Relaxed point defects in CsNdZnTe3 (Cmcm)

Each is one defect in a periodic cell, named by the atoms that it adds and removes. Nearby atoms may have rearranged, and its site needn't be the most stable one. Unless it was free, the lattice is the bulk crystal's, which may come from another functional.

Te in place of one Cs atom (Cs7Nd8Te25Zn8, charge -2, atomic moments summing to 0.5 μB), loosely relaxed in r2SCAN:
48
Lattice="6.7655 8.5402 0 4.5104 0 12.0174 11.2759 -8.5402 0" pbc="T T T"
Nd 11.227 -8.438 0.031
Te 11.21 -2.195 0.741
Te 15.831 -2.111 0.748
Te 6.668 -1.983 0.729
Te 9.04 6.643 0.69
Te 11.281 3.859 2.381
Cs 8.522 -4.435 2.942
Cs 7.212 4.156 2.871
Te 11.184 -7.516 3.038
Cs 13.51 -4.363 2.981
Zn 11.226 -0.781 3.003
Zn 15.735 -0.763 3.024
Zn 6.764 -0.691 3.02
Zn 2.284 -0.586 2.978
Te 13.5 0.812 3.025
Te 9.039 0.904 2.981
Te 4.55 1.092 3.006
Te 11.196 -2.23 5.236
Te 15.861 -2.224 5.238
Te 9.067 6.521 5.189
Te 6.665 -2.067 5.283
Nd 13.526 -0.163 6.004
Nd 8.998 -0.037 5.951
Nd 18.037 -0.035 6.012
Nd 4.495 0.075 5.993
Te 11.326 2.017 6.714
Te 13.468 -6.403 6.812
Te 6.801 2.149 6.755
Te 15.73 1.924 6.994
Cs 9.129 4.332 8.903
Cs 15.743 -4.168 8.977
Te 13.414 -1.103 9.02
Te 18.123 -1.075 9.001
Te 8.967 -0.933 9.024
Zn 11.274 0.638 8.954
Zn 20.282 0.638 9
Zn 6.759 0.731 8.992
Cs 13.548 4.383 8.973
Te 11.292 7.614 9.018
Cs 11.106 -4.236 9.118
Zn 15.772 0.625 9.352
Te 11.351 2.165 11.137
Te 13.434 -6.429 11.204
Te 6.732 2.227 11.195
Te 15.784 2.224 11.678
Nd 13.569 0.008 11.943
Nd 17.956 -0.056 11.98
Nd 9.032 0.169 12.008

Te in place of one Nd atom (Cs8Nd7Te25Zn8, charge +1), relaxed in r2SCAN:
48
Lattice="6.7655 8.5402 0 4.5104 0 12.0174 11.2759 -8.5402 0" pbc="T T T"
Nd 4.561 0.005 0.01
Te 15.884 -2.002 0.714
Te 8.928 6.548 0.748
Te 6.759 -2.099 0.813
Te 11.284 -2.109 0.779
Te 11.268 -7.57 2.858
Cs 9.01 -4.371 3.035
Cs 13.527 -4.384 3.033
Zn 6.775 -0.655 3.042
Zn 11.271 -0.657 3.006
Zn 2.29 -0.643 3.036
Zn 15.737 -0.646 3.006
Te 4.527 0.994 3.034
Te 9.02 0.984 3.003
Te 13.513 0.992 2.978
Cs 6.778 4.175 3.033
Cs 11.267 4.158 3.055
Te 11.274 -2.093 5.226
Te 15.776 -2.095 5.205
Te 6.751 -2.079 5.279
Te 9.047 6.468 5.259
Nd 4.526 0.036 6.029
Nd 9.031 -0.002 6.012
Nd 13.52 0.007 5.997
Nd 18.025 -0.028 5.977
Te 15.801 2.085 6.734
Te 13.5 -6.462 6.755
Te 6.78 2.107 6.799
Te 11.277 2.098 6.786
Cs 11.284 -4.154 8.959
Cs 15.775 -4.173 8.977
Te 9.04 -0.988 9.03
Te 13.533 -0.979 9.008
Te 18.025 -0.988 8.974
Zn 20.263 0.644 8.977
Zn 6.825 0.663 8.996
Zn 11.283 0.661 9.005
Zn 15.776 0.663 8.973
Cs 9.025 4.388 8.982
Cs 13.54 4.376 8.981
Te 11.291 7.58 9.143
Te 11.269 2.11 11.234
Te 15.793 2.103 11.203
Te 13.623 -6.544 11.263
Te 6.667 2.008 11.292
Te 4.511 0.002 12.009
Nd 13.531 0 12.015
Nd 17.99 -0.003 11.998

Te in place of one Nd atom (Cs8Nd7Te25Zn8, charge -1), relaxed in r2SCAN:
48
Lattice="6.7655 8.5402 0 4.5104 0 12.0174 11.2759 -8.5402 0" pbc="T T T"
Nd 13.572 0.012 0.047
Te 6.743 -2.11 0.713
Te 11.307 -2.088 0.785
Te 8.883 6.562 0.835
Te 15.895 -1.951 0.912
Te 4.502 1.033 2.842
Zn 6.752 -0.605 2.909
Te 9.028 1.027 2.947
Cs 9.016 -4.352 2.971
Zn 11.288 -0.624 2.996
Te 13.514 1.041 3.046
Cs 11.232 4.22 2.992
Cs 13.538 -4.359 3.086
Zn 2.091 -0.516 3.06
Zn 15.897 -0.52 3.145
Cs 6.746 4.201 3.111
Te 11.244 -7.379 3.307
Te 6.778 -2.044 5.103
Te 11.272 -2.068 5.211
Te 9.016 6.467 5.207
Te 15.752 -2.083 5.317
Nd 4.497 0.064 5.856
Nd 9.01 0.015 5.954
Nd 13.529 0.018 6.026
Nd 18.046 -0.025 6.107
Te 6.789 2.109 6.706
Te 13.529 -6.445 6.787
Te 11.266 2.099 6.79
Te 15.762 2.083 6.878
Te 11.29 7.374 8.624
Zn 6.641 0.494 8.849
Cs 15.795 -4.202 8.948
Te 9.038 -1.058 8.92
Zn 20.446 0.504 8.92
Cs 11.316 -4.224 9.038
Te 13.526 -1.019 9.021
Zn 11.261 0.616 8.982
Cs 8.988 4.346 8.997
Te 18.036 -1.048 9.105
Zn 15.806 0.612 9.055
Cs 13.528 4.346 9.068
Te 6.614 1.88 11.101
Te 13.671 -6.624 11.17
Te 11.23 2.055 11.208
Te 15.801 2.085 11.271
Nd 8.961 -0.057 11.918
Nd 13.528 -0.013 11.997
Te 11.261 8.486 12.007

Te in place of one Nd atom (Cs8Nd7Te25Zn8, charge -3), loosely relaxed in r2SCAN:
48
Lattice="6.7655 8.5402 0 4.5104 0 12.0174 11.2759 -8.5402 0" pbc="T T T"
Nd 13.687 0.021 0.029
Te 6.804 -2.033 0.692
Te 11.314 -2.077 0.786
Te 9.072 6.346 0.778
Te 15.578 -2.534 1.158
Cs 9.066 -4.439 2.732
Zn 2.147 -0.743 2.925
Zn 6.786 -0.603 2.902
Te 4.53 1 2.897
Cs 11.366 4.196 2.908
Zn 11.35 -0.625 2.969
Te 9.094 1.038 2.98
Te 17.992 0.834 3.126
Te 13.602 0.956 3.079
Cs 6.834 4.16 3.133
Cs 13.367 -4.597 3.238
Zn 15.828 -0.846 3.157
Te 6.855 -2.059 5.108
Te 11.267 -2.073 5.199
Te 9.113 6.436 5.232
Te 15.78 -2.188 5.485
Nd 4.575 0.042 5.91
Nd 18.106 -0.053 6.039
Nd 13.569 -0.039 6.05
Nd 9.044 0.059 5.987
Te 13.564 -6.445 6.677
Te 6.838 2.159 6.689
Te 11.344 2.094 6.819
Te 15.784 2.059 6.795
Cs 11.213 -4.08 8.679
Te 4.605 -0.948 8.799
Te 9.035 -0.97 8.944
Cs 15.905 -4.156 8.967
Te 13.57 -1.004 9.048
Zn 11.301 0.633 9.041
Zn 15.876 0.648 9.031
Zn 6.685 0.733 8.996
Zn 20.436 0.701 9.018
Te 18.115 -0.964 9.057
Cs 9.113 4.452 9.073
Cs 13.528 4.44 9.231
Te 13.368 -6.008 10.939
Te 6.834 2.174 11.139
Te 15.829 2.121 11.219
Te 11.291 2.05 11.251
Te 21.116 -0.093 11.97
Nd 8.832 -0.007 11.954
Nd 13.597 0.027 12.015

Te in place of one Nd atom (Cs8Nd7Te25Zn8, charge -2, atomic moments summing to 0.6 μB), relaxed in r2SCAN:
48
Lattice="6.7655 8.5402 0 4.5104 0 12.0174 11.2759 -8.5402 0" pbc="T T T"
Te 6.799 -2.052 0.735
Te 11.347 -2.068 0.761
Te 9.085 6.339 0.771
Te 15.632 -2.528 1.153
Cs 9.05 -4.38 2.855
Zn 2.146 -0.736 2.903
Zn 6.763 -0.619 2.942
Te 4.514 1.015 2.946
Cs 11.352 4.192 2.928
Zn 11.344 -0.633 2.968
Te 13.619 0.943 3.019
Te 17.97 0.86 3.006
Te 9.084 1.015 2.99
Cs 13.337 -4.576 3.097
Cs 6.885 4.125 3.136
Zn 15.83 -0.792 3.173
Te 6.809 -2.062 5.169
Te 11.268 -2.081 5.199
Te 9.078 6.457 5.224
Te 15.774 -2.184 5.423
Nd 4.535 0.054 5.93
Nd 9.032 0.045 6.004
Nd 13.551 -0.023 6.035
Nd 18.064 -0.01 5.954
Te 13.532 -6.382 6.663
Te 6.815 2.145 6.74
Te 11.331 2.101 6.814
Te 15.786 2.085 6.8
Cs 11.213 -4.095 8.822
Te 4.551 -0.884 8.884
Zn 20.314 0.793 8.937
Cs 15.905 -4.145 8.998
Te 9.028 -0.967 8.973
Te 13.573 -1.012 9.023
Te 18.118 -0.953 8.99
Zn 11.301 0.637 9.04
Zn 15.861 0.653 9.029
Cs 9.106 4.404 9.047
Zn 6.72 0.752 9.053
Cs 13.535 4.421 9.199
Te 13.434 -6.084 11.03
Te 11.3 2.062 11.246
Te 15.897 2.072 11.246
Te 6.839 2.19 11.198
Te 21.295 -0.279 11.822
Nd 8.854 0.002 11.989
Nd 13.58 0.017 12.009
Nd 18.253 -0.037 11.992

Te in place of one Zn atom (Cs8Nd8Te25Zn7, charge +2), relaxed in r2SCAN:
48
Lattice="6.7655 8.5402 0 4.5104 0 12.0174 11.2759 -8.5402 0" pbc="T T T"
Te 6.725 -2.154 0.725
Te 15.811 -2.127 0.747
Te 11.299 -1.993 0.846
Te 9.027 6.387 0.784
Te 11.335 -7.576 3.012
Cs 13.606 -4.421 2.985
Cs 9.054 -4.269 2.984
Zn 6.505 -0.848 3.002
Zn 16.024 -0.811 3.016
Zn 2.254 -0.697 3.009
Te 11.284 -0.225 3.004
Te 4.453 0.941 2.991
Te 8.521 0.991 2.984
Te 14.026 1.043 3.03
Cs 11.24 4.075 3.004
Cs 6.697 4.249 3.006
Te 11.328 -2.008 5.145
Te 9.01 6.39 5.235
Te 6.721 -2.174 5.257
Te 15.807 -2.116 5.299
Nd 4.451 -0.045 6.013
Nd 18.101 -0.029 6.017
Nd 8.839 0.039 6.069
Nd 13.736 0.128 6.1
Te 11.264 2.03 6.646
Te 13.518 -6.444 6.793
Te 6.694 2.101 6.762
Te 15.892 2.138 6.928
Cs 15.808 -4.165 8.857
Zn 11.22 0.642 8.912
Cs 9.006 4.374 8.902
Te 9.001 -1.03 8.975
Te 13.531 -1.009 9.011
Zn 6.727 0.651 8.986
Zn 20.357 0.687 9.021
Cs 13.501 4.356 9.01
Te 11.272 7.535 9.015
Te 18.072 -0.981 9.071
Zn 15.829 0.651 9.126
Cs 11.272 -4.19 9.26
Te 11.177 2.109 11.116
Te 13.659 -6.387 11.242
Te 6.763 2.091 11.195
Te 15.762 2.03 11.401
Nd 13.321 0.08 11.932
Nd 4.579 -0.045 12.015
Nd 8.953 -0.031 12.003
Nd 18.246 0.113 11.96

Te in place of one Zn atom (Cs8Nd8Te25Zn7, charge +1, atomic moments summing to 0.6 μB), loosely relaxed in r2SCAN:
48
Lattice="6.7655 8.5402 0 4.5104 0 12.0174 11.2759 -8.5402 0" pbc="T T T"
Nd 13.599 -0.078 0.023
Te 11.287 -2.251 0.52
Te 6.695 -2.225 0.756
Te 15.833 -2.186 0.783
Te 9.013 6.348 0.803
Cs 13.557 -4.385 2.936
Cs 9.154 -4.186 2.939
Te 8.447 1.029 2.923
Te 11.352 -7.583 3.004
Zn 6.494 -0.84 2.992
Zn 16.036 -0.809 3.022
Zn 2.239 -0.719 3.015
Te 4.421 0.925 2.965
Te 14.146 1.116 2.989
Te 11.325 0.154 3.05
Cs 11.239 4.087 3.095
Cs 6.642 4.275 3.117
Te 11.352 -1.852 4.981
Te 6.765 -2.12 5.265
Te 15.754 -2.063 5.307
Te 9 6.421 5.273
Nd 4.47 -0.013 5.999
Nd 18.073 0.007 6.033
Nd 8.898 0.14 5.98
Nd 13.678 0.229 6.038
Te 13.523 -6.42 6.798
Te 6.696 2.138 6.794
Te 11.261 2.137 6.755
Te 15.889 2.19 6.937
Te 9.012 -1.018 8.903
Te 13.522 -0.986 8.934
Cs 15.778 -4.215 8.959
Te 18.058 -0.999 9.034
Zn 6.734 0.646 8.987
Zn 11.243 0.639 8.953
Zn 20.311 0.647 9.002
Cs 9.016 4.339 9.039
Te 11.277 7.529 8.991
Zn 15.833 0.642 9.099
Cs 13.526 4.322 9.137
Cs 11.299 -4.237 9.259
Te 13.567 -6.517 11.247
Te 11.24 2.008 11.194
Te 6.769 2.052 11.216
Te 15.771 1.991 11.399
Nd 8.978 -0.081 11.961
Nd 13.447 -0.109 11.975
Nd 11.315 8.473 12.005

Cs in place of one Te atom (Cs9Nd8Te23Zn8, charge +1), relaxed in r2SCAN:
48
Lattice="6.7655 8.5402 0 4.5104 0 12.0174 11.2759 -8.5402 0" pbc="T T T"
Cs 11.355 -3.422 0.017
Nd 4.548 -0.05 0.029
Nd 18.029 -0.03 0.062
Nd 8.989 0.339 0.122
Nd 13.559 0.388 0.14
Te 7 -2.038 0.822
Te 15.544 -1.993 0.81
Te 9.01 6.444 0.798
Zn 11.278 -0.563 2.382
Cs 6.679 4.238 2.932
Zn 15.735 -0.55 3.022
Te 4.501 0.924 3.033
Cs 11.295 4.213 2.999
Te 11.292 -7.556 3.057
Zn 2.247 -0.685 3.051
Zn 6.813 -0.629 3.061
Te 8.881 1.168 3.097
Te 13.629 1.157 3.126
Cs 13.67 -4.522 3.405
Cs 8.988 -4.425 3.437
Te 11.335 -1.949 4.888
Te 15.773 -2.065 5.2
Te 6.778 -2.115 5.275
Te 8.986 6.393 5.265
Nd 4.51 -0.072 6.031
Nd 9.084 -0.035 5.968
Nd 13.509 0.005 6.055
Nd 18.017 -0.046 6.093
Te 13.497 -6.512 6.826
Te 6.79 2.017 6.76
Te 15.797 2.089 6.842
Te 11.288 2.075 6.866
Cs 15.812 -4.137 8.3
Cs 11.277 -4.086 8.914
Cs 8.992 4.38 8.934
Te 9.033 -0.973 9.037
Zn 6.744 0.66 9.015
Cs 13.51 4.421 8.965
Zn 20.308 0.628 9.069
Zn 11.272 0.669 9.094
Zn 15.793 0.733 9.093
Te 11.252 7.544 9.075
Te 13.603 -0.95 9.185
Te 17.99 -0.954 9.209
Te 13.623 -6.319 11.2
Te 15.786 2.311 11.234
Te 6.768 2.071 11.261
Te 11.198 2.195 11.27

Cs in place of one Te atom (Cs9Nd8Te23Zn8, charge +3), loosely relaxed in r2SCAN:
48
Lattice="6.7655 8.5402 0 4.5104 0 12.0174 11.2759 -8.5402 0" pbc="T T T"
Nd 0.058 -0.012 0.032
Nd 4.462 -0.025 0.037
Cs 11.526 -3.123 0.132
Te 15.562 -1.966 0.747
Te 6.97 -2.03 0.76
Te 9 6.436 0.776
Cs 6.701 4.209 2.915
Cs 11.275 4.225 2.919
Te 11.269 -7.555 3.029
Zn 2.248 -0.696 3.035
Zn 6.777 -0.736 3.046
Zn 15.787 -0.64 3.002
Te 4.539 0.909 3.023
Te 8.969 1.025 3.049
Te 13.546 1.05 3.056
Cs 13.706 -4.562 3.387
Cs 8.949 -4.491 3.442
Zn 11.262 -0.008 3.699
Te 6.707 -2.191 5.247
Te 11.325 -2.113 5.171
Te 15.806 -2.106 5.185
Te 8.981 6.367 5.219
Nd 4.47 -0.094 6.015
Nd 18.056 -0.046 6.049
Nd 8.926 -0.132 6.107
Nd 13.625 -0.047 6.165
Te 6.753 2.01 6.711
Te 11.258 1.976 6.678
Te 13.517 -6.485 6.77
Te 15.807 2.08 6.862
Cs 15.84 -4.145 8.331
Cs 8.972 4.411 8.715
Cs 13.488 4.365 8.893
Cs 11.252 -4.108 8.969
Zn 11.176 0.627 8.953
Zn 6.721 0.671 8.988
Zn 20.392 0.666 8.99
Te 8.979 -1.027 9.074
Zn 15.819 0.71 9.102
Te 11.266 7.542 9.055
Te 13.579 -0.976 9.189
Te 18.055 -0.919 9.194
Te 13.803 -6.172 11.09
Te 11.04 2.27 11.075
Te 6.766 2.129 11.208
Te 15.773 2.123 11.344
Nd 13.21 0.445 11.96
Nd 18.38 0.548 11.965

Cs in place of one Te atom (Cs9Nd8Te23Zn8, charge -1), relaxed in r2SCAN:
48
Lattice="6.7655 8.5402 0 4.5104 0 12.0174 11.2759 -8.5402 0" pbc="T T T"
Nd 4.492 -0.127 0.08
Nd 6.762 8.181 0.29
Te 15.692 -2.327 0.793
Te 11.228 -2.17 0.844
Te 9.105 6.228 0.751
Te 6.8 -2.162 0.884
Cs 11.258 -5.737 1.86
Zn 1.862 -0.399 2.906
Zn 16.193 -0.383 2.918
Te 13.472 0.951 2.902
Zn 11.28 -0.64 3.029
Te 4.575 1.003 3.005
Te 9.032 0.97 2.997
Zn 6.75 -0.609 3.057
Cs 6.82 4.157 3.072
Cs 11.24 4.154 3.11
Cs 8.55 -4.247 3.576
Cs 13.97 -4.242 3.556
Te 9.047 6.478 5.205
Te 11.265 -2.079 5.265
Te 15.865 -2.005 5.341
Te 6.704 -1.959 5.367
Nd 18.083 0.059 5.498
Nd 13.578 0.043 5.912
Nd 4.429 0.037 6.023
Nd 9.034 0.075 6.048
Te 15.837 2.127 6.724
Te 13.468 -6.421 6.762
Te 6.76 2.11 6.818
Te 11.306 2.126 6.823
Te 18.038 -0.974 8.8
Zn 15.841 0.638 8.935
Zn 20.28 0.557 8.942
Cs 15.785 -4.167 8.955
Te 9.049 -1.02 9.011
Te 13.544 -0.983 8.962
Zn 6.733 0.558 8.974
Zn 11.289 0.635 9.021
Cs 11.29 -4.212 9.139
Cs 13.538 4.35 9.149
Cs 8.982 4.364 9.127
Te 11.26 7.518 9.052
Te 13.551 -6.643 11.214
Te 6.737 1.903 11.231
Te 15.816 1.974 11.226
Te 11.261 2.002 11.279
Nd 18.06 -0.201 11.922
Nd 13.523 -0.064 11.991

Cs in place of one Te atom (Cs9Nd8Te23Zn8, charge +2, atomic moments summing to 0.4 μB), relaxed in r2SCAN:
48
Lattice="6.7655 8.5402 0 4.5104 0 12.0174 11.2759 -8.5402 0" pbc="T T T"
Nd 4.517 -0.065 0.033
Nd 8.878 0.368 0.045
Nd 13.692 0.468 0.039
Nd 6.787 8.499 0.046
Cs 11.455 -3.316 0.113
Te 7.009 -2.049 0.809
Te 15.532 -1.986 0.778
Te 9.003 6.419 0.793
Zn 11.241 -0.365 2.82
Cs 6.679 4.225 2.934
Te 11.269 -7.566 3.036
Zn 2.246 -0.699 3.041
Zn 15.726 -0.588 3.005
Te 4.531 0.901 3.027
Cs 11.291 4.248 3.002
Zn 6.829 -0.676 3.062
Te 8.949 1.129 3.072
Te 13.545 1.119 3.088
Cs 13.698 -4.577 3.427
Cs 8.95 -4.462 3.432
Te 11.331 -1.999 4.928
Te 15.753 -2.061 5.197
Te 6.787 -2.128 5.28
Te 8.977 6.388 5.253
Nd 4.502 -0.084 6.023
Nd 9.056 -0.04 6.027
Nd 13.525 0.011 6.094
Nd 18.021 -0.043 6.067
Te 6.783 2.022 6.733
Te 13.503 -6.509 6.814
Te 11.284 2.076 6.839
Te 15.788 2.095 6.827
Cs 15.82 -4.135 8.317
Cs 11.267 -4.105 8.942
Cs 8.978 4.393 8.887
Te 9.032 -0.996 9.04
Zn 20.333 0.634 9.047
Zn 6.743 0.653 8.988
Cs 13.51 4.409 8.967
Zn 11.246 0.671 9.059
Zn 15.791 0.731 9.075
Te 11.255 7.539 9.063
Te 13.587 -0.953 9.172
Te 18.001 -0.935 9.196
Te 13.702 -6.263 11.162
Te 6.771 2.072 11.231
Te 11.146 2.213 11.236
Te 15.772 2.247 11.262

Cs in place of one Nd atom (Cs9Nd7Te24Zn8, charge -2), relaxed in r2SCAN:
48
Lattice="6.7655 8.5402 0 4.5104 0 12.0174 11.2759 -8.5402 0" pbc="T T T"
Nd 13.574 0.01 0.06
Te 6.805 -2.085 0.754
Te 11.239 -2.079 0.791
Te 9.318 6.268 0.936
Te 15.487 -2.277 0.987
Cs 9.028 -4.412 2.895
Zn 6.757 -0.608 2.937
Te 4.511 1.046 2.894
Zn 2.222 -0.697 3.012
Zn 11.261 -0.633 2.988
Te 9.028 1.044 2.972
Cs 6.764 4.243 2.971
Zn 15.797 -0.755 3.086
Te 13.53 0.981 3.072
Cs 13.42 -4.481 3.165
Te 17.991 0.922 3.237
Cs 11.371 4.131 3.164
Te 11.224 -2.069 5.217
Te 6.803 -2.028 5.165
Te 9.063 6.44 5.277
Te 15.753 -2.169 5.368
Nd 4.511 0.093 5.884
Nd 13.543 -0.056 6.034
Nd 9.01 0.068 5.971
Nd 18.04 -0.079 6.117
Te 6.799 2.178 6.649
Te 13.485 -6.432 6.737
Te 15.752 2.042 6.84
Te 11.328 2.08 6.795
Te 4.564 -0.919 8.766
Cs 11.185 -4.124 8.86
Te 9.022 -0.979 8.932
Zn 6.756 0.759 8.931
Cs 9.131 4.484 8.851
Cs 15.788 -4.236 9.045
Te 13.529 -1.032 9.031
Zn 11.289 0.636 9.02
Zn 20.33 0.696 8.999
Te 18.039 -1.039 9.106
Zn 15.8 0.622 9.068
Cs 13.526 4.418 9.118
Te 7.054 2.272 11.036
Te 13.242 -6.272 11.078
Te 11.315 2.083 11.217
Te 15.747 2.089 11.258
Nd 8.978 -0.009 11.946
Nd 13.532 0.001 12.012
Cs 11.278 8.532 12.014

Nd in place of one Te atom (Cs8Nd9Te23Zn8, charge +1), relaxed in r2SCAN:
48
Lattice="6.7655 8.5402 0 4.5104 0 12.0174 11.2759 -8.5402 0" pbc="T T T"
Nd 13.454 0.099 0.107
Te 6.754 -2.154 0.753
Te 11.247 -2.068 0.788
Te 15.747 -2.011 0.894
Te 8.845 6.814 1.153
Nd 13.002 -7.354 2.543
Zn 17.01 -0.44 2.921
Cs 9 -4.44 3.006
Zn 6.884 -0.732 2.973
Zn 11.234 -0.568 3.012
Te 8.97 0.995 2.985
Te 4.744 1.092 2.983
Te 13.349 1.13 3.002
Cs 11.171 4.196 3.008
Cs 13.573 -3.851 3.09
Cs 6.763 4.118 3.094
Zn 8.444 7.254 3.806
Te 15.807 -1.946 5.04
Te 6.774 -2.165 5.171
Te 11.222 -2.053 5.24
Nd 4.406 -0.194 5.823
Te 9.052 5.897 5.837
Nd 13.489 0.092 5.926
Nd 8.947 0.03 5.998
Nd 17.996 -0.149 6.107
Te 13.463 -6.494 6.391
Te 15.826 2.079 6.74
Te 11.172 2.117 6.819
Te 6.589 1.963 6.894
Cs 15.695 -4.095 8.722
Zn 20.203 0.646 8.791
Cs 11.22 -4.129 8.882
Cs 13.476 4.321 8.891
Te 11.188 7.466 8.856
Te 8.93 -0.986 9.042
Te 13.488 -0.952 8.965
Zn 11.237 0.676 9.01
Zn 15.747 0.683 9.002
Te 17.989 -0.971 9.079
Zn 6.645 0.569 9.107
Cs 8.86 4.292 9.289
Te 13.466 -6.403 10.991
Te 15.726 2.152 11.199
Te 11.23 2.086 11.263
Te 6.582 2.051 11.502
Nd 22.246 -0.117 11.698
Nd 9.098 -0.066 11.997
Nd 13.532 0.004 11.972

Nd in place of one Te atom (Cs8Nd9Te23Zn8, charge +3), loosely relaxed in r2SCAN:
48
Lattice="6.7655 8.5402 0 4.5104 0 12.0174 11.2759 -8.5402 0" pbc="T T T"
Nd 4.401 -0.08 0.092
Nd 0.138 -0.027 0.053
Nd 14.131 0.719 0.209
Nd 8.543 0.35 0.308
Te 6.825 -2.106 0.83
Te 15.56 -1.913 0.772
Te 8.974 6.348 0.857
Zn 11.099 -0.866 2.388
Cs 6.644 4.161 3.028
Te 11.289 -7.594 3.061
Cs 13.605 -4.501 3.13
Cs 9.051 -4.371 3.11
Zn 2.235 -0.755 3.098
Zn 6.742 -0.736 3.132
Zn 15.738 -0.58 3.07
Te 4.47 0.861 3.083
Te 13.559 1.09 3.149
Cs 11.222 4.115 3.136
Te 8.872 1.037 3.189
Te 11.326 -2.075 4.911
Te 15.767 -2.112 5.223
Te 6.769 -2.253 5.297
Te 8.961 6.342 5.318
Nd 4.536 -0.172 6.04
Nd 13.481 -0.109 6.015
Nd 18.041 -0.075 5.992
Nd 9.061 -0.218 6.055
Te 6.823 1.89 6.74
Te 13.536 -6.563 6.755
Te 15.761 2.027 6.767
Te 11.272 1.925 6.901
Cs 15.936 -4.255 8.297
Cs 11.287 -4.183 8.781
Cs 8.96 4.37 8.809
Zn 15.83 0.633 8.883
Zn 6.762 0.624 9.033
Cs 13.5 4.278 9.014
Zn 13.862 -7.714 9.054
Te 8.971 -1.111 9.119
Zn 10.923 0.714 9.147
Te 11.292 7.506 9.104
Te 13.649 -1.098 9.304
Te 18.17 -0.875 9.274
Te 13.976 -6.019 11.135
Te 6.791 2.113 11.233
Nd 15.954 -1.563 11.287
Te 10.998 2.263 11.279
Te 15.8 1.669 11.365

Nd in place of one Te atom (Cs8Nd9Te23Zn8, charge +5), loosely relaxed in r2SCAN:
48
Lattice="6.7655 8.5402 0 4.5104 0 12.0174 11.2759 -8.5402 0" pbc="T T T"
Nd 13.368 0.257 0.046
Te 6.631 -2.192 0.819
Te 11.444 -2.149 0.761
Te 8.877 6.753 0.928
Te 15.929 -1.805 0.959
Cs 7.223 3.445 1.82
Te 4.736 1.172 2.933
Zn 11.257 -0.817 3.024
Zn 3.007 -0.652 3.043
Zn 6.839 -0.748 3.012
Te 9.086 0.788 2.961
Cs 13.519 -4.418 3.078
Cs 8.97 -4.284 3.081
Zn 15.045 -0.683 3.101
Te 13.312 1.145 3.066
Cs 11.197 4.168 3.243
Nd 6.747 6.389 3.217
Te 11.349 -2.135 5.283
Te 6.583 -2.017 5.297
Te 15.874 -1.807 5.288
Te 8.951 6.845 5.252
Nd 9 -0.083 5.963
Nd 4.679 0.386 6.012
Nd 13.365 0.151 6.1
Nd 18.027 0.403 6.467
Te 13.567 -6.188 6.848
Te 11.139 2.116 6.761
Te 6.934 2.283 6.769
Te 15.669 2.239 6.85
Zn 11.224 0.428 8.797
Te 13.549 -1.074 8.938
Te 4.498 -0.818 8.924
Cs 13.412 4.439 8.863
Te 8.914 -1.036 8.968
Zn 6.867 0.816 8.964
Cs 9.078 4.467 9.026
Zn 13.538 -7.673 9.062
Cs 15.876 -4.079 9.116
Te 18.062 -0.854 9.137
Zn 15.618 0.768 9.085
Cs 11.172 -4.092 9.159
Te 11.363 1.912 10.92
Te 13.49 -6.268 11.318
Te 15.571 2.14 11.321
Te 6.885 2.201 11.256
Nd 15.796 -8.211 11.664
Nd 9.153 0.041 11.871
Nd 13.533 -0.27 11.988

Nd in place of one Te atom (Cs8Nd9Te23Zn8, charge -1, atomic moments summing to 0.9 μB), loosely relaxed in r2SCAN:
48
Lattice="6.7655 8.5402 0 4.5104 0 12.0174 11.2759 -8.5402 0" pbc="T T T"
Nd 4.499 -0.145 0.078
Te 15.674 -2.385 0.831
Te 9.147 6.193 0.79
Te 11.242 -2.392 0.931
Te 6.76 -2.217 0.899
Nd 11.284 -6.407 1.762
Zn 1.778 -0.267 2.752
Zn 16.236 -0.248 2.768
Te 13.408 0.963 2.901
Te 4.638 1.1 2.935
Zn 6.761 -0.611 3.043
Te 9.05 0.932 2.977
Zn 11.284 -0.719 3.05
Cs 6.862 4.206 3.15
Cs 11.223 4.183 3.228
Cs 8.767 -4.312 3.469
Cs 13.766 -4.243 3.535
Te 15.924 -1.838 5.128
Te 8.948 6.718 5.062
Te 11.273 -2.05 5.342
Te 6.715 -1.985 5.313
Nd 18.058 0.413 5.385
Nd 4.438 0.133 5.908
Nd 13.588 0.075 5.919
Nd 9.025 0.082 6.038
Te 11.287 2.154 6.848
Te 15.765 2.201 6.838
Te 13.534 -6.319 6.908
Te 6.775 2.156 6.898
Te 18.076 -0.916 8.848
Te 13.546 -1.024 8.946
Te 11.258 7.484 8.873
Te 9.006 -1 9.017
Zn 6.694 0.567 9.021
Zn 11.3 0.619 9.006
Zn 15.832 0.629 8.98
Zn 20.329 0.591 9.016
Cs 15.831 -4.148 9.064
Cs 11.267 -4.235 9.24
Cs 8.98 4.322 9.179
Cs 13.543 4.3 9.183
Te 6.681 1.933 11.343
Te 11.293 1.94 11.281
Te 15.798 1.904 11.299
Te 13.582 -6.64 11.394
Nd 18.029 -0.275 11.978
Nd 13.531 -0.179 12.004
Nd 11.261 7.954 12.007
